Relaxed structures from a DFT study of a vacancy of P in GaP (F-43m)

They can include metastable forms and reference structures, such as a clean host or a free molecule. Learned potentials proposed many of the starting structures, and made any amorphous part.

A periodic cell (Ga128P127, charge +3), relaxed in HSE06:
255
Lattice="-10.9302 10.9302 10.9302 10.9302 -10.9302 10.9302 10.9302 10.9302 -10.9302" pbc="T T T"
Ga 10.616 7.884 -7.884
P 12.329 6.802 -6.802
P 9.534 9.597 -6.802
Ga 10.909 5.421 -5.421
Ga 8.153 8.177 -5.421
P 6.827 4.095 -4.095
P 12.304 4.086 -4.086
P 4.097 6.833 -4.098
P 9.56 6.828 -4.089
P 6.818 9.572 -4.086
Ga 5.463 2.731 -2.731
Ga 10.925 2.723 -2.723
Ga 16.383 2.742 -2.742
Ga 8.188 5.456 -2.721
Ga 13.659 5.466 -2.723
Ga 5.455 8.193 -2.723
Ga 10.919 8.187 -2.706
Ga 2.733 10.925 -2.735
Ga 8.198 10.927 -2.723
Ga 5.474 13.651 -2.742
P 1.399 1.395 -1.395
P 6.835 1.368 -1.368
P 12.297 1.365 -1.365
P 17.751 1.37 -1.37
P 4.1 4.103 -1.368
P 9.565 4.098 -1.365
P 15.027 4.1 -1.365
P 6.83 6.833 -1.365
P 12.296 6.828 -1.359
P 4.097 9.565 -1.365
P 9.56 9.564 -1.359
P 6.832 12.295 -1.365
P 4.102 15.019 -1.37
Ga 5.52 -0.011 0.011
Ga 10.934 -0.001 0.001
Ga 16.369 0.011 -0.01
Ga 8.207 2.732 0.003
Ga 13.657 2.735 -0.001
Ga 2.721 2.788 0.011
Ga 5.464 5.475 0.003
Ga 10.929 5.462 0.006
Ga 2.731 8.202 0.001
Ga 8.194 8.197 0.006
Ga 0.001 10.926 0.001
Ga 5.467 10.925 -0.001
Ga 2.743 13.637 -0.01
Ga 0.011 16.34 0.011
P 4.128 1.396 1.333
P 6.866 -1.366 1.366
P 12.296 -1.366 1.366
P 17.726 -1.366 1.366
P -1.396 1.395 1.399
P 9.571 1.369 1.366
P 15.021 1.369 1.367
P 1.366 4.134 1.366
P 6.844 4.112 1.358
P 12.296 4.099 1.366
P 4.101 6.839 1.366
P 9.565 6.833 1.365
P 1.366 9.564 1.366
P 6.831 9.564 1.366
P 4.101 12.289 1.367
P 1.366 14.994 1.366
Ga 5.52 -2.721 2.721
Ga 10.934 -2.731 2.731
Ga 16.369 -2.743 2.743
Ga 8.223 0.011 2.743
Ga 13.658 -0.001 2.731
Ga 19.072 -0.011 2.721
Ga 10.936 2.735 2.734
Ga 16.385 2.732 2.729
Ga 0.011 2.788 2.721
Ga 2.743 5.491 2.743
Ga 8.207 5.475 2.737
Ga 13.664 5.462 2.727
Ga 0.001 8.202 2.731
Ga 5.467 8.204 2.734
Ga 10.931 8.199 2.728
Ga -2.736 10.925 2.734
Ga 2.731 10.926 2.731
Ga 8.194 10.932 2.727
Ga -0.011 13.637 2.743
Ga 5.464 13.653 2.73
Ga 2.721 16.34 2.721
Ga 5.508 2.776 2.753
Ga 3.046 0.314 3.046
P 6.835 -4.101 4.101
P 12.297 -4.097 4.097
P 17.751 -4.103 4.103
P 4.128 -1.399 4.128
P 9.571 -1.366 4.102
P 15.021 -1.366 4.102
P 1.333 1.395 4.128
P 6.841 1.37 4.102
P 12.295 1.365 4.097
P 17.757 1.368 4.101
P -1.369 4.103 4.101
P 4.102 4.109 4.102
P 9.565 4.1 4.098
P 15.027 4.098 4.097
P -4.098 6.833 4.097
P 1.366 6.839 4.102
P 6.832 6.833 4.098
P 12.296 6.828 4.091
P -1.365 9.565 4.097
P 4.097 9.563 4.097
P 9.56 9.564 4.091
P 1.366 12.289 4.102
P 6.83 12.295 4.097
P -1.37 15.019 4.103
P 4.101 15.025 4.101
Ga 5.463 -5.463 5.463
Ga 10.925 -5.456 5.456
Ga 16.383 -5.475 5.475
Ga 2.721 -2.721 5.52
Ga 8.207 -2.729 5.464
Ga 13.656 -2.734 5.468
Ga 0.011 -0.011 5.52
Ga 5.508 0.021 5.509
Ga 10.936 0.001 5.468
Ga 16.385 -0.003 5.464
Ga -2.731 2.731 5.463
Ga 8.209 2.742 5.475
Ga 13.667 2.723 5.456
Ga 2.753 2.776 5.509
Ga 0.003 5.475 5.464
Ga 5.474 5.477 5.475
Ga 10.933 5.466 5.455
Ga -2.724 8.193 5.456
Ga 2.733 8.204 5.468
Ga 8.198 8.201 5.455
Ga -0.002 10.925 5.468
Ga 5.455 10.935 5.456
Ga -2.743 13.651 5.475
Ga 2.729 13.653 5.464
P 6.827 -6.828 6.828
P 12.304 -6.818 6.818
P 4.101 -4.101 6.836
P 9.565 -4.097 6.83
P 6.844 -1.374 6.845
P 12.296 -1.366 6.831
P -1.369 1.368 6.836
P 4.102 1.37 6.842
P 9.565 1.365 6.832
P 15.027 1.365 6.83
P -4.096 4.095 6.828
P 1.358 4.112 6.844
P 6.834 4.103 6.835
P 12.288 4.086 6.818
P -1.365 6.833 6.83
P 4.097 6.833 6.832
P 9.561 6.829 6.827
P -4.086 9.572 6.818
P 1.366 9.564 6.831
P 6.818 9.556 6.818
P -1.366 12.295 6.832
P 4.097 12.295 6.83
P 1.366 -1.366 6.866
Ga 10.941 8.209 8.143
Ga 10.909 -8.154 8.154
Ga 8.188 -5.453 8.188
Ga 13.659 -5.455 8.198
Ga 5.464 -2.729 8.207
Ga 10.929 -2.727 8.195
Ga 2.743 0.011 8.224
Ga 8.207 0.005 8.207
Ga 0.003 2.732 8.207
Ga 5.474 2.742 8.21
Ga 10.933 2.723 8.198
Ga 13.683 5.421 8.154
Ga -2.721 5.456 8.188
Ga 2.737 5.475 8.207
Ga 8.199 5.467 8.199
Ga -5.422 8.177 8.154
Ga 0.005 8.197 8.195
Ga 5.455 8.201 8.198
Ga -2.723 10.927 8.198
Ga 2.726 10.932 8.195
Ga 8.154 10.951 8.154
P 12.263 6.802 9.535
P 9.534 9.531 9.535
P -6.803 9.597 9.535
P 9.56 -6.821 9.56
P 6.83 -4.097 9.565
P 12.296 -4.091 9.561
P 4.101 -1.366 9.571
P 9.565 -1.367 9.566
P 1.366 1.369 9.571
P 6.832 1.365 9.566
P 12.296 1.359 9.561
P -1.365 4.098 9.565
P 4.097 4.1 9.566
P 9.561 4.095 9.562
P -4.089 6.828 9.56
P 1.365 6.833 9.566
P 6.826 6.829 9.562
P -1.359 9.564 9.561
P 4.091 9.564 9.561
Ga 10.616 -10.616 10.616
Ga -7.884 7.884 10.616
Ga 8.154 -8.154 10.909
Ga 5.455 -5.456 10.925
Ga 10.919 -5.439 10.92
Ga 2.731 -2.731 10.935
Ga 8.194 -2.727 10.929
Ga 0.001 -0.001 10.935
Ga 5.467 0.001 10.936
Ga -2.724 2.723 10.925
Ga 2.733 2.735 10.936
Ga 8.198 2.723 10.933
Ga -5.422 5.421 10.909
Ga 0.005 5.462 10.929
Ga 5.455 5.466 10.933
Ga -2.707 8.187 10.92
Ga 2.727 8.199 10.931
Ga 8.142 8.209 10.941
P 6.818 -6.818 12.305
P 4.097 -4.097 12.297
P 9.56 -4.091 12.297
P 1.366 -1.366 12.296
P 6.831 -1.366 12.296
P -1.365 1.365 12.297
P 4.097 1.365 12.296
P 9.56 1.359 12.296
P -4.086 4.086 12.305
P 1.366 4.099 12.296
P 6.818 4.086 12.288
P -6.803 6.802 12.33
P -1.359 6.828 12.297
P 4.091 6.828 12.296
P 9.534 6.802 12.263
Ga 8.198 -5.455 13.66
Ga 5.467 -2.734 13.657
Ga 2.731 -0.001 13.658
Ga -0.002 2.735 13.657
Ga 5.455 2.723 13.668
Ga 8.153 5.421 13.684
Ga -2.723 5.466 13.66
Ga 2.726 5.462 13.664
P 4.101 -1.366 15.022
P 1.366 1.369 15.022
P 6.83 1.365 15.028
P -1.366 4.1 15.027
P 4.097 4.098 15.028
Ga 5.474 -5.475 16.383
Ga 2.743 -2.743 16.369
Ga -0.011 0.011 16.369
Ga 5.464 -0.003 16.386
Ga -2.743 2.742 16.383
Ga 2.729 2.732 16.386
P 1.366 -1.366 17.727
P 4.102 -4.102 17.751
P -1.37 1.37 17.751
P 4.1 1.368 17.757
Ga 2.721 -0.011 19.073

A periodic cell (Ga128P127, charge +1), relaxed in r2SCAN:
255
Lattice="-10.9039 10.9039 10.9039 10.9039 -10.9039 10.9039 10.9039 10.9039 -10.9039" pbc="T T T"
Ga 10.81 8.064 -8.063
P 12.295 6.806 -6.807
P 9.544 9.561 -6.817
P 6.816 12.268 -6.814
Ga 5.447 5.448 -5.448
Ga 10.89 5.441 -5.441
Ga 8.17 8.165 -5.444
P 6.815 4.09 -4.09
P 12.271 4.089 -4.089
P 4.088 6.816 -4.089
P 9.542 6.817 -4.085
P 6.817 9.546 -4.092
P 4.088 12.271 -4.085
Ga 5.455 2.726 -2.725
Ga 10.901 2.725 -2.725
Ga 16.353 2.729 -2.728
Ga 8.175 5.449 -2.721
Ga 2.725 5.455 -2.724
Ga 13.63 5.455 -2.724
Ga 5.453 8.176 -2.726
Ga 10.905 8.18 -2.719
Ga 2.726 10.904 -2.726
Ga 8.181 10.906 -2.725
Ga 5.45 13.635 -2.724
Ga 2.728 16.394 -2.688
P 1.391 1.37 -1.369
P 6.823 1.367 -1.367
P 12.267 1.364 -1.364
P 17.716 1.361 -1.36
P 4.093 4.092 -1.365
P 9.542 4.09 -1.362
P 14.993 4.089 -1.363
P 1.363 6.817 -1.362
P 6.815 6.815 -1.362
P 12.268 6.816 -1.36
P 4.091 9.542 -1.365
P 9.54 9.542 -1.361
P 1.362 12.266 -1.364
P 6.814 12.27 -1.364
P 4.084 15.001 -1.356
P 1.372 17.791 -1.291
Ga 5.464 0.009 -0.008
Ga 10.904 0 0
Ga 16.341 0.003 -0.002
Ga 2.74 2.739 0.008
Ga 8.181 2.727 0.003
Ga 13.626 2.729 0
Ga 0.001 5.458 0.003
Ga 5.453 5.453 0.003
Ga 10.903 5.453 0.002
Ga 2.727 8.179 0.001
Ga 8.177 8.178 0.002
Ga 5.454 10.903 -0.001
Ga 2.727 13.624 0
Ga 0.018 16.352 -0.008
P 4.064 1.329 1.35
P 6.813 -1.363 1.363
P 12.267 -1.363 1.363
P 17.703 -1.363 1.363
P -1.349 1.351 1.381
P 9.543 1.363 1.365
P 14.988 1.366 1.365
P 1.364 4.091 1.362
P 6.802 4.075 1.364
P 12.266 4.09 1.365
P -1.364 6.817 1.364
P 4.09 6.816 1.364
P 9.535 6.81 1.364
P 1.361 9.541 1.363
P 6.815 9.541 1.363
P 4.09 12.265 1.363
P 1.363 14.988 1.364
Ga 2.653 -0.138 2.571
Ga 5.462 -2.733 2.734
Ga 10.904 -2.726 2.727
Ga 16.341 -2.728 2.728
Ga 8.18 -0.003 2.723
Ga 13.625 0.005 2.73
Ga 19.061 -0.004 2.719
Ga 0.015 2.728 2.734
Ga 5.434 2.705 2.728
Ga 10.904 2.727 2.729
Ga 16.352 2.727 2.728
Ga 8.171 5.444 2.727
Ga -2.723 5.452 2.728
Ga 2.726 5.456 2.726
Ga 13.63 5.452 2.726
Ga -0.003 8.179 2.73
Ga 5.454 8.178 2.728
Ga 10.902 8.175 2.725
Ga -2.727 10.901 2.727
Ga 2.728 10.902 2.726
Ga 8.177 10.905 2.725
Ga 0 13.622 2.724
Ga 5.453 13.63 2.724
Ga -2.734 16.349 2.739
Ga 2.738 16.343 2.714
P 4.055 -1.373 4.045
P 1.372 1.291 4.016
P 6.822 -4.092 4.092
P 12.266 -4.091 4.091
P 17.714 -4.087 4.087
P 9.543 -1.362 4.089
P 14.988 -1.361 4.092
P 6.811 1.358 4.083
P 12.268 1.373 4.099
P -1.36 4.084 4.087
P 4.084 4.081 4.082
P 9.539 4.089 4.092
P 14.992 4.092 4.094
P -4.09 6.813 4.092
P 1.362 6.815 4.09
P 6.814 6.812 4.091
P 12.266 6.814 4.089
P -1.369 9.54 4.095
P 4.092 9.541 4.092
P 9.54 9.54 4.088
P -4.089 12.266 4.089
P 1.363 12.264 4.089
P 6.815 12.267 4.089
P -1.362 14.989 4.087
P 4.092 14.992 4.09
Ga 5.43 0.002 5.426
Ga 2.728 2.688 5.413
Ga 5.45 5.447 5.45
Ga 2.726 13.627 5.449
Ga 5.455 -5.451 5.451
Ga 10.901 -5.452 5.452
Ga 2.738 -2.714 5.463
Ga 8.18 -2.724 5.453
Ga 13.626 -2.726 5.454
Ga 0.018 0.009 5.455
Ga 10.904 0.003 5.453
Ga 16.351 0.003 5.452
Ga -2.724 2.728 5.453
Ga 8.175 2.724 5.451
Ga 13.629 2.742 5.468
Ga 0.001 5.45 5.451
Ga -5.454 5.454 5.458
Ga 10.905 5.453 5.454
Ga -2.733 8.177 5.461
Ga 2.726 8.178 5.452
Ga 8.181 8.176 5.452
Ga -5.451 10.901 5.452
Ga -0.001 10.901 5.452
Ga 5.455 10.906 5.455
Ga -2.729 13.625 5.455
P 6.815 -6.816 6.816
P 12.27 -6.816 6.817
P 4.092 -4.089 6.815
P 9.541 -4.089 6.817
P 1.363 -1.364 6.818
P 6.8 -1.362 6.798
P 12.266 -1.362 6.816
P -1.359 1.362 6.81
P 4.083 1.356 6.806
P 9.54 1.366 6.814
P -4.09 4.09 6.816
P 1.365 4.063 6.789
P 6.814 4.088 6.814
P 12.268 4.115 6.841
P -6.82 6.823 6.823
P -1.364 6.812 6.816
P 4.088 6.811 6.812
P 9.545 6.817 6.821
P -4.102 9.541 6.83
P 1.362 9.539 6.814
P 6.821 9.537 6.822
P -6.811 12.269 6.814
P -1.362 12.266 6.814
P 4.089 12.266 6.816
Ga 10.892 -8.17 8.171
Ga 8.175 -5.449 8.176
Ga 5.453 -2.723 8.177
Ga 10.903 -2.724 8.178
Ga 2.727 0.001 8.183
Ga 8.169 0.001 8.168
Ga 0.001 2.726 8.176
Ga 5.45 2.724 8.172
Ga 10.905 2.728 8.178
Ga 2.725 5.437 8.162
Ga -2.728 5.453 8.18
Ga 8.179 5.451 8.177
Ga -5.471 8.177 8.2
Ga 0 8.175 8.177
Ga 5.448 8.176 8.177
Ga 10.919 8.171 8.177
Ga -8.165 10.896 8.166
Ga -2.723 10.902 8.178
Ga 2.722 10.904 8.176
Ga 8.177 10.915 8.178
P 9.543 -6.813 9.544
P 6.815 -4.088 9.54
P 4.09 -1.363 9.542
P 9.534 -1.362 9.535
P 1.362 1.364 9.541
P 6.814 1.364 9.538
P -1.364 4.089 9.539
P 4.088 4.085 9.536
P 9.544 4.094 9.542
P -4.092 6.821 9.546
P 1.364 6.805 9.531
P 6.816 6.814 9.54
P -1.361 9.54 9.541
P 4.084 9.539 9.538
P 9.554 9.524 9.553
P -6.842 9.555 9.578
Ga 10.856 -10.823 10.824
Ga 8.178 -8.178 10.893
Ga 5.455 -5.454 10.902
Ga 2.728 -2.725 10.906
Ga 8.177 -2.724 10.903
Ga -0.002 0.004 10.906
Ga 5.453 0.001 10.904
Ga 10.901 -0.002 10.9
Ga -2.734 2.735 10.903
Ga 2.726 2.726 10.904
Ga 8.181 2.725 10.902
Ga -5.471 5.474 10.901
Ga 0 5.451 10.902
Ga 5.447 5.452 10.901
Ga -2.724 8.181 10.907
Ga 2.721 8.174 10.899
Ga 8.157 8.185 10.908
Ga -8.243 8.321 11.043
P 9.545 6.818 12.247
P 6.821 -6.821 12.271
P 4.092 -4.092 12.267
P 1.361 -1.363 12.267
P 6.814 -1.363 12.267
P -1.369 1.368 12.266
P 4.091 1.365 12.266
P 9.539 1.361 12.266
P -4.102 4.104 12.267
P 1.362 4.088 12.266
P 6.817 4.092 12.262
P -1.361 6.815 12.266
P 4.084 6.812 12.265
P -6.843 6.853 12.279
Ga 5.453 -2.728 13.63
Ga 2.727 -0.001 13.629
Ga -0.001 2.726 13.628
Ga 5.453 2.726 13.632
Ga 2.722 5.45 13.63
Ga -2.724 5.452 13.628
P 4.09 -1.364 14.992
P 1.363 1.362 14.991
P -1.363 4.088 14.993
P 4.088 4.089 14.992
Ga 2.726 -2.726 16.352
Ga 0.001 -0.002 16.35
Ga -2.728 2.728 16.353
Ga 2.725 2.723 16.354
P 1.364 -1.362 17.717
P -1.361 1.361 17.717

A periodic cell (Ga128P127, charge +1), relaxed in HSE06:
255
Lattice="-10.9302 10.9302 10.9302 10.9302 -10.9302 10.9302 10.9302 10.9302 -10.9302" pbc="T T T"
Ga 10.795 8.037 -8.037
P 12.33 6.813 -6.813
P 9.559 9.587 -6.828
P 6.83 12.298 -6.83
Ga 5.458 5.46 -5.46
Ga 8.182 8.184 -5.452
Ga 10.916 5.448 -5.447
P 6.832 4.1 -4.099
P 12.301 4.096 -4.096
P 4.097 6.832 -4.097
P 9.564 6.833 -4.095
P 6.83 9.57 -4.099
P 4.097 12.304 -4.093
Ga 5.47 2.731 -2.731
Ga 10.927 2.73 -2.73
Ga 16.389 2.737 -2.737
Ga 2.733 5.467 -2.728
Ga 8.194 5.462 -2.727
Ga 13.663 5.47 -2.73
Ga 5.464 8.195 -2.73
Ga 10.931 8.201 -2.726
Ga 2.732 10.931 -2.731
Ga 8.202 10.933 -2.733
Ga 5.462 13.672 -2.729
Ga 2.731 16.452 -2.676
P 1.4 1.385 -1.385
P 6.846 1.372 -1.372
P 12.297 1.367 -1.366
P 17.754 1.366 -1.365
P 4.103 4.099 -1.367
P 9.567 4.101 -1.365
P 15.028 4.1 -1.366
P 1.367 6.833 -1.364
P 6.831 6.831 -1.364
P 12.297 6.834 -1.364
P 4.1 9.565 -1.366
P 9.563 9.565 -1.365
P 1.365 12.298 -1.366
P 6.831 12.301 -1.369
P 4.094 15.042 -1.356
P 1.39 17.866 -1.262
Ga 5.483 0.014 -0.013
Ga 10.93 0 0
Ga 16.375 0.005 -0.004
Ga 2.751 2.744 0.017
Ga 8.203 2.735 0.003
Ga 13.658 2.737 0
Ga 19.113 2.746 -0.014
Ga 0.001 5.471 0.003
Ga 5.467 5.464 0.004
Ga 10.93 5.467 0.002
Ga 2.734 8.199 0.003
Ga 8.197 8.197 0.002
Ga 5.468 10.931 -0.002
Ga 2.734 13.66 0
Ga 0.027 16.4 -0.01
P 6.83 -1.366 1.366
P 12.297 -1.366 1.366
P 17.737 -1.366 1.367
P 4.074 1.322 1.353
P -1.371 1.369 1.389
P 9.567 1.367 1.369
P 15.022 1.37 1.369
P 1.367 4.1 1.365
P 6.819 4.083 1.368
P 12.295 4.101 1.369
P -1.368 6.833 1.368
P 4.101 6.832 1.368
P 9.558 6.827 1.368
P 1.364 9.564 1.366
P 6.831 9.564 1.366
P 12.294 9.564 1.366
P 4.101 12.297 1.365
P 1.367 15.028 1.368
Ga 2.664 -0.211 2.523
Ga 5.483 -2.745 2.746
Ga 10.93 -2.732 2.733
Ga 16.375 -2.737 2.737
Ga 8.2 -0.004 2.729
Ga 13.656 0.006 2.739
Ga 19.097 -0.009 2.724
Ga 0.027 2.728 2.744
Ga 5.445 2.705 2.731
Ga 10.931 2.735 2.737
Ga 16.388 2.734 2.736
Ga -2.728 5.464 2.736
Ga 2.734 5.468 2.733
Ga 8.191 5.456 2.734
Ga 13.662 5.467 2.734
Ga -0.002 8.199 2.736
Ga 5.468 8.197 2.735
Ga 10.928 8.194 2.732
Ga -2.733 10.928 2.733
Ga 2.734 10.929 2.73
Ga 8.197 10.931 2.731
Ga 0.001 13.657 2.73
Ga 5.467 13.664 2.729
Ga -2.748 16.383 2.747
Ga 2.751 16.384 2.717
P 1.391 1.261 3.994
P 6.846 -4.105 4.105
P 12.297 -4.099 4.099
P 17.754 -4.098 4.098
P 4.075 -1.38 4.056
P 9.567 -1.364 4.1
P 15.022 -1.363 4.103
P 6.829 1.361 4.093
P 12.298 1.38 4.113
P -1.359 4.088 4.095
P 4.094 4.086 4.089
P 9.564 4.1 4.104
P 15.027 4.104 4.106
P -4.099 6.829 4.103
P 1.365 6.83 4.099
P 6.831 6.827 4.102
P 12.295 6.832 4.101
P -1.372 9.562 4.104
P 4.1 9.563 4.099
P 9.563 9.563 4.098
P -4.099 12.295 4.099
P 1.367 12.295 4.097
P 6.831 12.297 4.097
P -1.366 15.025 4.098
P 4.103 15.029 4.1
Ga 5.446 -0.001 5.438
Ga 2.731 2.676 5.408
Ga 5.47 -5.464 5.464
Ga 10.927 -5.463 5.463
Ga 2.751 -2.716 5.477
Ga 8.203 -2.729 5.467
Ga 13.657 -2.733 5.469
Ga 0.027 0.011 5.461
Ga 10.931 0.004 5.467
Ga 16.388 0.004 5.467
Ga -2.729 2.734 5.467
Ga 8.195 2.731 5.463
Ga 13.66 2.754 5.487
Ga -5.468 5.469 5.474
Ga 0.002 5.459 5.464
Ga 5.462 5.456 5.462
Ga 10.933 5.467 5.471
Ga -2.739 8.196 5.475
Ga 2.732 8.197 5.464
Ga 8.202 8.195 5.466
Ga -5.463 10.926 5.467
Ga 0 10.928 5.463
Ga 5.464 10.933 5.463
Ga -2.736 13.658 5.468
Ga 2.733 13.661 5.461
P 6.832 -6.832 6.832
P 12.301 -6.828 6.829
P 4.103 -4.1 6.832
P 9.567 -4.098 6.834
P 1.367 -1.367 6.833
P 6.819 -1.365 6.815
P 12.295 -1.364 6.834
P -1.359 1.362 6.821
P 4.094 1.357 6.819
P 9.564 1.371 6.832
P -4.099 4.1 6.832
P 1.371 4.063 6.795
P 6.832 4.098 6.831
P -6.837 6.841 6.844
P -1.366 6.827 6.831
P 4.097 6.824 6.826
P 9.571 6.836 6.842
P -4.111 9.563 6.848
P 1.365 9.562 6.829
P 6.83 9.558 6.832
P -6.827 12.298 6.832
P -1.364 12.296 6.829
P 4.097 12.296 6.83
P 12.301 4.135 6.868
Ga 10.916 -8.18 8.18
Ga 8.194 -5.46 8.195
Ga 5.467 -2.729 8.197
Ga 10.93 -2.73 8.2
Ga 2.734 0.001 8.2
Ga 8.191 0.001 8.189
Ga 0.002 2.731 8.192
Ga 5.462 2.729 8.189
Ga 10.932 2.739 8.199
Ga 2.73 5.444 8.176
Ga -2.735 5.467 8.2
Ga 8.201 5.464 8.197
Ga -5.484 8.199 8.225
Ga 0.001 8.194 8.196
Ga 5.458 8.194 8.196
Ga 10.957 8.187 8.202
Ga -8.179 10.914 8.186
Ga -2.727 10.927 8.196
Ga 2.727 10.93 8.194
Ga 8.182 10.944 8.185
P 9.564 -6.827 9.565
P 6.831 -4.097 9.564
P 4.101 -1.365 9.564
P 9.558 -1.365 9.559
P 1.365 1.366 9.563
P 6.831 1.369 9.56
P -1.366 4.098 9.559
P 4.097 4.093 9.557
P 9.571 4.109 9.568
P -4.101 6.837 9.57
P 1.368 6.818 9.551
P 6.83 6.83 9.563
P 9.559 9.541 9.561
P -6.855 9.578 9.607
P -1.363 9.562 9.563
P 4.092 9.561 9.56
Ga 10.794 -10.768 10.769
Ga 5.464 -5.462 10.928
Ga 2.734 -2.73 10.931
Ga 8.197 -2.73 10.93
Ga -0.002 0.003 10.931
Ga 5.468 0.002 10.93
Ga 10.928 -0.001 10.927
Ga -2.74 2.742 10.929
Ga 2.732 2.731 10.929
Ga 8.202 2.734 10.928
Ga -5.484 5.492 10.932
Ga 0 5.463 10.926
Ga 5.458 5.463 10.927
Ga -2.73 8.201 10.934
Ga 2.725 8.192 10.924
Ga 8.166 8.206 10.939
Ga -8.264 8.405 11.138
P 6.83 -6.831 12.302
P 4.1 -4.099 12.298
P 6.831 -1.366 12.297
P -1.372 1.371 12.295
P 4.1 1.366 12.296
P 9.563 1.365 12.295
P -4.111 4.115 12.295
P 1.365 4.097 12.294
P 6.83 4.099 12.291
P -1.363 6.831 12.294
P 4.092 6.827 12.294
P 9.559 6.829 12.274
P -6.855 6.875 12.311
Ga 5.468 -2.734 13.663
Ga 2.734 -0.003 13.662
Ga 0 2.731 13.661
Ga 5.464 2.73 13.665
Ga -2.727 5.463 13.66
Ga 2.727 5.461 13.663
P 4.101 -1.367 15.029
P 1.367 1.364 15.028
P -1.364 4.097 15.028
P 4.097 4.098 15.029
Ga 2.734 -2.733 16.393
Ga 0.001 -0.003 16.389
Ga -2.736 2.736 16.39
Ga 2.733 2.728 16.394
P 1.367 -1.365 17.76
P -1.366 1.365 17.758
